Relaxed structures: Fd-3m Lu2Sn2O7(110) on I4/mmm CsAuCl3(112)

1 cell of Lu2Sn2O7(110) on 1 of CsAuCl3(112), with [1-10] along [11-1]; the film is strained by +3.2% and +1.2% in the plane and −1.4% along its normal. The learned potential PET-MAD placed the film on the substrate, for up to three pairs of terminations. DFT then relaxed up to 6 Å on each side of the interface, with the rest of the substrate held and the rest of the film rigid, and the same atoms of each slab alone.

The interface (12 Au, 36 Cl, 12 Cs, 20 Lu, 70 O and 20 Sn atoms), relaxed in r2SCAN+rVV10:
170
Lattice="7.4756 0 0 0 10.3613 0 0 0 56" pbc="T T F"
Cl 2.501 0 7.507
Cl 6.343 5.174 7.484
Au 4.557 5.177 8.938
Au 4.325 0 8.97
Cl 4.383 2.367 8.975
Cl 4.383 7.991 8.979
Cs 0.665 2.608 9.214
Cs 0.665 7.751 9.209
Cl 2.778 5.175 10.425
Cl 6.052 0.001 10.557
Cl 6.422 5.183 11.166
Cl 2.251 10.356 11.233
Au 0.59 0 12.831
Cs 4.328 2.59 12.831
Cl 0.59 2.828 12.831
Au 0.59 5.181 12.831
Cl 0.59 7.533 12.831
Cs 4.328 7.771 12.831
Cl 6.399 0 14.433
Cl 2.221 5.181 14.527
Cl 2.55 0 14.87
Cl 5.847 5.181 14.963
Au 4.181 0 16.566
Cl 4.181 2.353 16.566
Cs 0.443 2.59 16.566
Au 4.181 5.181 16.566
Cs 0.443 7.771 16.566
Cl 4.181 8.009 16.566
Cl 2.514 5.181 18.168
Cl 5.811 0 18.262
Cl 6.14 5.181 18.605
Cl 1.962 0 18.698
Au 0.295 0 20.301
Cs 4.033 2.59 20.301
Cl 0.295 2.828 20.301
Au 0.295 5.181 20.301
Cl 0.295 7.533 20.301
Cs 4.033 7.771 20.301
Cl 6.104 0 21.903
Cl 1.925 5.181 21.997
Cl 2.255 0 22.34
Cl 5.552 5.181 22.433
Au 3.958 10.332 23.936
Cl 3.972 2.337 23.989
Cs 0.211 7.656 23.96
Cl 3.867 7.964 24.009
Cs 0.258 2.63 24.087
Au 3.945 5.136 24.11
Cl 5.872 10.267 25.25
Cl 2.28 5.118 25.728
Cl 5.96 5.353 26.355
Cl 1.892 0.644 26.942
Cl 0.062 7.962 27.641
Cs 3.642 7.706 27.726
Au 7.251 0.533 27.783
Cl 4.934 0.347 28.137
Au 7.43 5.673 28.128
Cs 3.51 3.392 28.711
Cl 7.242 3.423 28.666
Cl 1.432 5.964 29.905
O 2.941 1.169 30.542
Sn 4.755 0.015 30.598
O 6.594 1.141 30.571
O 3.233 8.912 30.676
O 6.264 8.929 30.746
Lu 1.011 10.262 30.771
O 1.017 8.416 32.094
O 1.032 3.574 32.254
O 4.748 6.778 32.268
Sn 2.933 7.69 32.261
Sn 6.57 7.686 32.279
O 4.736 0.66 32.449
O 4.747 3.421 32.441
O 1.025 0.904 32.544
Lu 2.876 2.263 32.506
Lu 6.652 2.308 32.455
O 2.594 6.128 33.484
O 6.909 6.121 33.486
Sn 1.019 4.854 33.855
Lu 4.746 4.968 33.86
O 3.086 8.81 33.928
O 6.433 8.809 33.949
Sn 4.757 10.083 34.182
Lu 0.999 10.18 34.309
O 3.152 1.007 34.447
O 6.361 1.012 34.429
O 2.651 3.702 34.382
O 6.86 3.701 34.373
O 1.012 5.882 35.757
O 4.752 6.26 35.824
O 1.013 1.43 35.914
Sn 2.901 2.396 35.905
Sn 6.602 2.397 35.897
Lu 2.88 7.512 35.932
Lu 6.629 7.504 35.937
O 4.747 9.104 35.916
O 4.752 3.272 35.969
O 1.016 8.764 35.973
O 3.134 1.069 37.429
O 6.366 1.067 37.427
O 2.627 3.678 37.428
O 6.873 3.679 37.425
Sn 1.013 4.964 37.658
Lu 4.748 4.963 37.659
Lu 1.012 10.143 37.657
Sn 4.75 10.143 37.657
O 2.629 6.248 37.888
O 6.876 6.25 37.888
O 3.13 8.859 37.886
O 6.366 8.859 37.888
O 4.749 0.706 39.442
O 1.011 1.098 39.443
Lu 2.882 2.368 39.441
Lu 6.62 2.375 39.442
O 4.751 3.647 39.441
O 1.01 4.037 39.442
O 4.75 6.662 39.439
Sn 2.881 7.553 39.442
Sn 6.619 7.554 39.443
O 1.013 8.444 39.445
O 2.628 6.247 40.996
O 6.872 6.249 40.998
O 3.135 8.86 40.994
O 6.365 8.858 40.997
Sn 1.012 4.962 41.226
Lu 4.749 4.962 41.225
Lu 1.01 10.144 41.228
Sn 4.75 10.144 41.227
O 3.138 1.07 41.457
O 6.366 1.067 41.457
O 2.628 3.678 41.456
O 6.868 3.679 41.455
O 1.011 1.47 42.967
Sn 2.9 2.403 42.995
Sn 6.599 2.403 42.995
O 4.75 3.285 42.965
Lu 2.862 7.481 43.024
Lu 6.639 7.477 43.025
O 1.012 8.778 42.955
O 4.748 9.137 43
O 1.012 5.847 43.118
O 4.748 6.253 43.075
O 3.137 1.026 44.468
O 6.36 1.028 44.466
O 2.627 3.693 44.532
O 6.871 3.693 44.529
Lu 1.013 10.248 44.571
Sn 4.75 10.099 44.741
Sn 1.012 4.86 45.047
Lu 4.749 4.929 44.993
O 3.061 8.844 45.021
O 6.437 8.844 45.02
O 2.58 6.185 45.309
O 6.92 6.187 45.306
O 1.007 0.858 46.446
O 4.75 0.685 46.471
Lu 2.881 2.303 46.527
Lu 6.613 2.305 46.527
O 4.748 3.424 46.468
O 4.75 6.715 46.628
O 1.01 3.639 46.696
Sn 2.957 7.654 46.652
Sn 6.544 7.656 46.652
O 1.013 8.159 47.047
O 3.243 8.904 48.197
O 6.26 8.908 48.197
Lu 1.008 10.181 48.198
Sn 4.748 0.005 48.319
O 2.989 1.1 48.493
O 6.506 1.104 48.498

The strained slab of Fd-3m Lu2Sn2O7(110) alone (20 Lu, 70 O and 20 Sn atoms), relaxed in r2SCAN+rVV10:
110
Lattice="7.4756 0 0 0 10.3613 0 0 0 32" pbc="T T F"
O 2.939 1.055 7.037
O 6.508 1.056 7.036
Sn 4.724 10.322 7.168
O 3.209 8.877 7.316
O 6.241 8.878 7.317
Lu 0.984 10.121 7.322
O 0.987 8.144 8.439
O 0.986 3.526 8.801
Sn 2.923 7.604 8.84
Sn 6.526 7.604 8.841
O 4.725 6.686 8.88
O 4.724 0.63 9.011
Lu 2.856 2.232 8.979
Lu 6.591 2.232 8.979
O 4.724 3.347 9.045
O 0.986 0.796 9.055
O 2.562 6.098 10.13
O 6.887 6.101 10.134
Sn 0.986 4.795 10.422
Lu 4.723 4.877 10.473
O 3.02 8.782 10.472
O 6.429 8.783 10.472
Sn 4.724 10.039 10.73
O 2.614 3.638 10.928
O 6.834 3.639 10.927
Lu 0.986 10.19 10.905
O 3.109 0.966 10.99
O 6.339 0.967 10.989
O 0.987 5.823 12.332
O 4.725 6.208 12.394
O 0.987 1.393 12.485
Sn 2.877 2.349 12.458
Sn 6.571 2.349 12.457
O 4.724 3.241 12.506
Lu 2.837 7.437 12.465
Lu 6.615 7.433 12.463
O 0.986 8.723 12.52
O 4.723 9.059 12.457
O 3.109 1.017 13.988
O 6.341 1.015 13.985
O 2.602 3.626 13.986
O 6.847 3.627 13.983
Sn 0.987 4.912 14.217
Lu 4.723 4.911 14.217
Lu 0.986 10.091 14.215
Sn 4.724 10.091 14.215
O 2.603 6.196 14.446
O 6.851 6.199 14.446
O 3.105 8.807 14.444
O 6.34 8.807 14.446
O 4.724 0.654 16
O 0.986 1.046 16.001
Lu 2.857 2.317 15.999
Lu 6.594 2.323 16
O 4.726 3.595 15.999
O 0.985 3.985 16
O 4.724 6.61 15.997
Sn 2.856 7.502 16
Sn 6.594 7.502 16.001
O 0.988 8.393 16.003
O 2.603 6.196 17.554
O 6.846 6.198 17.556
O 3.11 8.808 17.552
O 6.34 8.806 17.555
Sn 0.986 4.91 17.784
Lu 4.724 4.91 17.784
Lu 0.985 10.092 17.786
Sn 4.725 10.092 17.785
O 3.113 1.018 18.015
O 6.341 1.016 18.015
O 2.603 3.626 18.014
O 6.842 3.627 18.013
O 0.986 1.418 19.525
O 4.724 3.233 19.523
O 0.987 8.726 19.513
Sn 2.875 2.352 19.554
Sn 6.574 2.351 19.553
O 4.723 6.202 19.634
Lu 2.836 7.429 19.582
Lu 6.614 7.425 19.583
O 4.723 9.085 19.558
O 0.987 5.795 19.676
O 3.112 0.974 21.026
O 6.335 0.976 21.024
O 2.602 3.641 21.09
O 6.846 3.641 21.088
Lu 0.988 10.197 21.129
Sn 4.724 10.047 21.299
Sn 0.986 4.808 21.605
Lu 4.724 4.877 21.551
O 3.036 8.792 21.579
O 6.412 8.793 21.578
O 2.555 6.133 21.867
O 6.895 6.135 21.864
O 4.725 0.634 23.029
O 0.982 0.806 23.004
O 4.723 3.372 23.026
Lu 2.856 2.251 23.085
Lu 6.588 2.254 23.085
O 4.725 6.663 23.186
Sn 2.932 7.602 23.21
Sn 6.518 7.604 23.21
O 0.984 3.587 23.254
O 0.988 8.107 23.605
O 3.218 8.852 24.756
O 6.234 8.856 24.756
Lu 0.983 10.129 24.756
Sn 4.723 10.315 24.877
O 2.964 1.048 25.051
O 6.481 1.052 25.056
